Relaxed structures: P-3m1 Mg3Sb2(0001) on Pca21 CoAsS(010)

5 cells of Mg3Sb2(0001) on 3 of CoAsS(010), with [1-100] along [101]; the film is strained by +3.1% and −0.8% in the plane and −0.6% along its normal. The learned potential PET-MAD placed the film on the substrate, for up to three pairs of terminations. DFT then relaxed up to 6 Å on each side of the interface, with the rest of the substrate held and the rest of the film rigid, and the same atoms of each slab alone.

The interface (48 As, 48 Co, 60 Mg, 48 S and 40 Sb atoms), relaxed in r2SCAN+rVV10:
244
Lattice="5.5386 5.544 0 -11.0771 5.544 0 0 0 64" pbc="T T F"
S -7.565 4.838 7.549
S -2.026 4.838 7.549
S 3.512 4.838 7.549
S -4.796 3.475 7.551
S 0.743 3.475 7.551
S -4.796 9.019 7.551
Co -2.802 2.874 8.229
Co 2.736 2.874 8.229
Co -5.57 5.437 8.229
Co -0.032 5.437 8.229
Co -2.802 8.418 8.229
Co -5.57 10.981 8.229
As -0.669 2.096 8.739
As -8.975 6.215 8.739
As -3.436 6.215 8.739
As 2.102 6.215 8.739
As -6.207 7.64 8.739
As -0.669 7.64 8.739
As -3.439 3.445 10.301
As 2.1 3.445 10.301
As -6.209 4.868 10.301
As -0.67 4.868 10.301
As -3.439 8.989 10.301
As -6.209 10.412 10.301
Co -0.006 2.726 11
Co -8.312 5.588 11
Co -2.774 5.588 11
Co 2.765 5.588 11
Co -5.544 8.27 11
Co -0.006 8.27 11
S -2.092 2.109 11.593
S -10.4 6.206 11.591
S -4.862 6.206 11.591
S 0.677 6.206 11.591
S -7.631 7.653 11.593
S -2.092 7.653 11.593
S -4.873 3.426 13.042
S 0.666 3.426 13.042
S -7.642 4.89 13.042
S -2.104 4.89 13.042
S 3.435 4.89 13.042
S -4.873 8.97 13.042
Co -2.766 2.801 13.653
Co 2.772 2.801 13.653
Co -5.536 5.515 13.653
Co 0.003 5.515 13.653
Co -2.766 8.345 13.653
Co -5.536 11.059 13.653
As -0.65 2.108 14.371
As -8.958 6.208 14.371
As -3.42 6.208 14.371
As 2.119 6.208 14.371
As -6.189 7.652 14.371
As -0.65 7.652 14.371
As -3.42 3.436 15.817
As 2.119 3.436 15.817
As -6.189 4.88 15.817
As -0.65 4.88 15.817
As -3.42 8.98 15.817
As -6.189 10.424 15.817
Co 0.003 2.743 16.534
Co -8.305 5.573 16.534
Co -2.766 5.573 16.534
Co 2.772 5.573 16.534
Co -5.536 8.287 16.534
Co 0.003 8.287 16.534
S -2.103 2.118 17.145
S -10.411 6.198 17.145
S -4.873 6.198 17.145
S 0.666 6.198 17.145
S -7.642 7.662 17.145
S -2.103 7.662 17.145
S -4.873 3.426 18.592
S 0.666 3.426 18.592
S -7.642 4.89 18.592
S -2.104 4.89 18.592
S 3.435 4.89 18.592
S -4.873 8.97 18.592
Co -2.766 2.801 19.204
Co 2.772 2.801 19.204
Co -5.536 5.515 19.204
Co 0.003 5.515 19.204
Co -2.766 8.345 19.204
Co -5.536 11.059 19.204
As -0.65 2.108 19.921
As -8.958 6.208 19.921
As -3.42 6.208 19.921
As 2.119 6.208 19.921
As -6.189 7.652 19.921
As -0.65 7.652 19.921
As -3.42 3.436 21.367
As 2.119 3.436 21.367
As -6.189 4.88 21.367
As -0.65 4.88 21.367
As -3.42 8.98 21.367
As -6.189 10.424 21.367
Co 0.003 2.743 22.084
Co -8.305 5.573 22.084
Co -2.766 5.573 22.084
Co 2.772 5.573 22.084
Co -5.536 8.287 22.084
Co 0.003 8.287 22.084
S -2.103 2.118 22.696
S -10.411 6.198 22.696
S -4.873 6.198 22.696
S 0.666 6.198 22.696
S -7.642 7.662 22.696
S -2.103 7.662 22.696
S -4.868 3.432 24.136
S 0.679 3.431 24.134
S -7.63 4.885 24.134
S -2.087 4.885 24.143
S 3.448 4.889 24.146
S -4.859 8.963 24.147
Co -2.766 2.802 24.735
Co -5.54 11.049 24.743
Co 2.786 2.812 24.768
Co -5.532 5.51 24.762
Co 0.013 5.509 24.769
Co -2.76 8.344 24.767
As -0.651 2.098 25.426
As -8.963 6.221 25.403
As -3.415 6.205 25.45
As 2.13 6.205 25.457
As -6.176 7.658 25.478
As -0.637 7.653 25.453
As -3.408 3.46 26.937
As -6.177 4.866 26.948
As 2.115 3.476 27.038
As -0.64 4.855 26.971
As -3.424 9.006 26.962
As -6.184 10.407 26.994
Co 0.037 2.724 27.547
Co -8.29 5.622 27.488
Co -2.751 5.589 27.583
Co 2.777 5.635 27.616
Co -5.513 8.267 27.642
Co -0.004 8.287 27.604
S -10.265 6.304 28.097
S -2.03 7.614 28.144
S -1.976 2.101 28.16
S -4.788 6.216 28.191
S 0.734 6.29 28.196
S -7.539 7.555 28.207
Mg 0.768 4.161 29.672
Mg -3.603 2.822 29.832
Mg -0.371 0.337 30.146
Mg -6.375 6.404 30.152
Sb -5.025 8.814 30.43
Mg -2.599 7.522 30.528
Sb -1.843 4.878 30.762
Sb -5.999 3.756 30.938
Sb 2.623 5.882 31.171
Sb 1.553 1.972 31.638
Mg -7.23 9.12 32.243
Mg -1.329 2.532 32.364
Mg -8.889 4.72 32.434
Mg -0.001 6.632 32.393
Mg -4.076 4.801 32.867
Sb 0.985 3.344 34.241
Sb -6.737 5.547 34.316
Sb -2.321 6.675 34.321
Sb -3.462 2.248 34.358
Sb -5.621 9.996 34.391
Mg -5.992 3.021 35.289
Mg -1.561 4.13 35.289
Mg 2.87 5.239 35.289
Mg -9.315 6.348 35.289
Mg -4.884 7.457 35.289
Mg -3.434 2.245 37.217
Mg 0.997 3.354 37.217
Mg -6.757 5.571 37.217
Mg -2.326 6.68 37.217
Mg -5.649 10.007 37.217
Sb -5.991 3.019 38.201
Sb -1.56 4.128 38.201
Sb 2.871 5.236 38.201
Sb -9.314 6.345 38.201
Sb -4.883 7.454 38.201
Mg -0.836 1.524 39.834
Mg -4.16 4.851 39.834
Mg 0.271 5.96 39.834
Mg -7.483 8.177 39.834
Mg -3.052 9.286 39.834
Sb -3.436 2.25 41.466
Sb 0.995 3.358 41.466
Sb -6.759 5.576 41.466
Sb -2.328 6.685 41.466
Sb -5.651 10.011 41.466
Mg -5.992 3.021 42.451
Mg -1.561 4.13 42.451
Mg 2.87 5.239 42.451
Mg -9.315 6.348 42.451
Mg -4.884 7.457 42.451
Mg -3.434 2.245 44.379
Mg 0.997 3.354 44.379
Mg -6.757 5.571 44.379
Mg -2.326 6.68 44.379
Mg -5.649 10.007 44.379
Sb -5.991 3.019 45.363
Sb -1.56 4.128 45.363
Sb 2.871 5.236 45.363
Sb -9.314 6.345 45.363
Sb -4.883 7.454 45.363
Mg -0.836 1.524 46.996
Mg -4.16 4.851 46.996
Mg 0.271 5.96 46.996
Mg -7.483 8.177 46.996
Mg -3.052 9.286 46.996
Sb -3.436 2.25 48.628
Sb 0.995 3.358 48.628
Sb -6.759 5.576 48.628
Sb -2.328 6.685 48.628
Sb -5.651 10.011 48.628
Mg -5.992 3.021 49.613
Mg -1.561 4.13 49.613
Mg 2.87 5.239 49.613
Mg -9.315 6.348 49.613
Mg -4.884 7.457 49.613
Mg -3.434 2.245 51.542
Mg 0.997 3.354 51.542
Mg -6.757 5.571 51.542
Mg -2.326 6.68 51.542
Mg -5.649 10.007 51.542
Sb -5.991 3.016 52.531
Sb -1.561 4.125 52.531
Sb 2.87 5.234 52.531
Sb -9.314 6.343 52.531
Sb -4.884 7.451 52.531
Mg -0.853 1.495 54.098
Mg -4.176 4.821 54.098
Mg 0.255 5.93 54.098
Mg -7.499 8.148 54.098
Mg -3.068 9.256 54.098
Sb -3.566 2.13 55.853
Sb 0.864 3.239 55.853
Sb -6.89 5.456 55.853
Sb -2.459 6.565 55.853
Sb -5.782 9.891 55.853
Mg -1.683 4.019 56.471
Mg 2.748 5.128 56.471
Mg -9.437 6.237 56.471
Mg -5.006 7.345 56.471
Mg -0.575 8.454 56.471

The strained slab of P-3m1 Mg3Sb2(0001) alone (60 Mg and 40 Sb atoms), relaxed in r2SCAN+rVV10:
100
Lattice="5.5386 5.544 0 -11.0771 5.544 0 0 0 40.32" pbc="T T F"
Mg -3.01 2.482 6.955
Mg -6.312 5.787 7.047
Mg -5.331 10.345 6.975
Mg -2.002 6.996 7.105
Sb -4.541 7.804 7.629
Sb -5.543 3.258 7.676
Sb -1.246 4.451 7.718
Sb 3.254 5.538 7.696
Sb -8.852 6.531 7.704
Mg 1.355 3.577 8.141
Mg -3.087 9.68 9.422
Mg -3.622 4.626 9.475
Mg 0.169 6.413 9.462
Mg -6.867 7.871 9.484
Mg -0.848 1.357 9.747
Sb -3.37 2.141 11.225
Sb 1.043 3.24 11.169
Sb -6.666 5.461 11.219
Sb -2.272 6.611 11.214
Sb -5.593 9.913 11.211
Mg -1.487 4.036 12.18
Mg 2.944 5.145 12.18
Mg -9.241 6.254 12.18
Mg -4.81 7.363 12.18
Mg -0.379 8.472 12.18
Mg -3.359 2.151 14.109
Mg 1.071 3.26 14.109
Mg -6.683 5.478 14.109
Mg -2.252 6.586 14.109
Mg -5.575 9.913 14.109
Sb -1.486 4.034 15.092
Sb 2.945 5.143 15.092
Sb -9.239 6.251 15.092
Sb -4.809 7.36 15.092
Sb -0.378 8.469 15.092
Mg -0.762 1.431 16.726
Mg -4.085 4.757 16.726
Mg 0.346 5.866 16.726
Mg -7.408 8.083 16.726
Mg -2.977 9.192 16.726
Sb -3.361 2.156 18.357
Sb 1.069 3.265 18.357
Sb -6.685 5.482 18.357
Sb -2.254 6.591 18.357
Sb -5.577 9.917 18.357
Mg -1.487 4.036 19.343
Mg 2.944 5.145 19.343
Mg -9.241 6.254 19.343
Mg -4.81 7.363 19.343
Mg -0.379 8.472 19.343
Mg -3.359 2.151 21.271
Mg 1.071 3.26 21.271
Mg -6.683 5.478 21.271
Mg -2.252 6.586 21.271
Mg -5.575 9.913 21.271
Sb -1.486 4.034 22.255
Sb 2.945 5.143 22.255
Sb -9.239 6.251 22.255
Sb -4.809 7.36 22.255
Sb -0.378 8.469 22.255
Mg -0.762 1.431 23.888
Mg -4.085 4.757 23.888
Mg 0.346 5.866 23.888
Mg -7.408 8.083 23.888
Mg -2.977 9.192 23.888
Sb -3.361 2.156 25.52
Sb 1.069 3.265 25.52
Sb -6.685 5.482 25.52
Sb -2.254 6.591 25.52
Sb -5.577 9.917 25.52
Mg -1.487 4.036 26.505
Mg 2.944 5.145 26.505
Mg -9.241 6.254 26.505
Mg -4.81 7.363 26.505
Mg -0.379 8.472 26.505
Mg -3.359 2.151 28.433
Mg 1.071 3.26 28.433
Mg -6.683 5.478 28.433
Mg -2.252 6.586 28.433
Mg -5.575 9.913 28.433
Sb -1.486 4.031 29.423
Sb 2.945 5.14 29.423
Sb -9.24 6.249 29.423
Sb -4.809 7.358 29.423
Sb -0.379 8.466 29.423
Mg -0.778 1.401 30.99
Mg -4.101 4.727 30.99
Mg 0.329 5.836 30.99
Mg -7.425 8.054 30.99
Mg -2.994 9.162 30.99
Sb -3.492 2.036 32.744
Sb 0.939 3.145 32.744
Sb -6.815 5.362 32.744
Sb -2.384 6.471 32.744
Sb -5.707 9.798 32.744
Mg -1.608 3.925 33.362
Mg 2.822 5.034 33.362
Mg -9.362 6.143 33.362
Mg -4.931 7.252 33.362
Mg -0.501 8.36 33.362
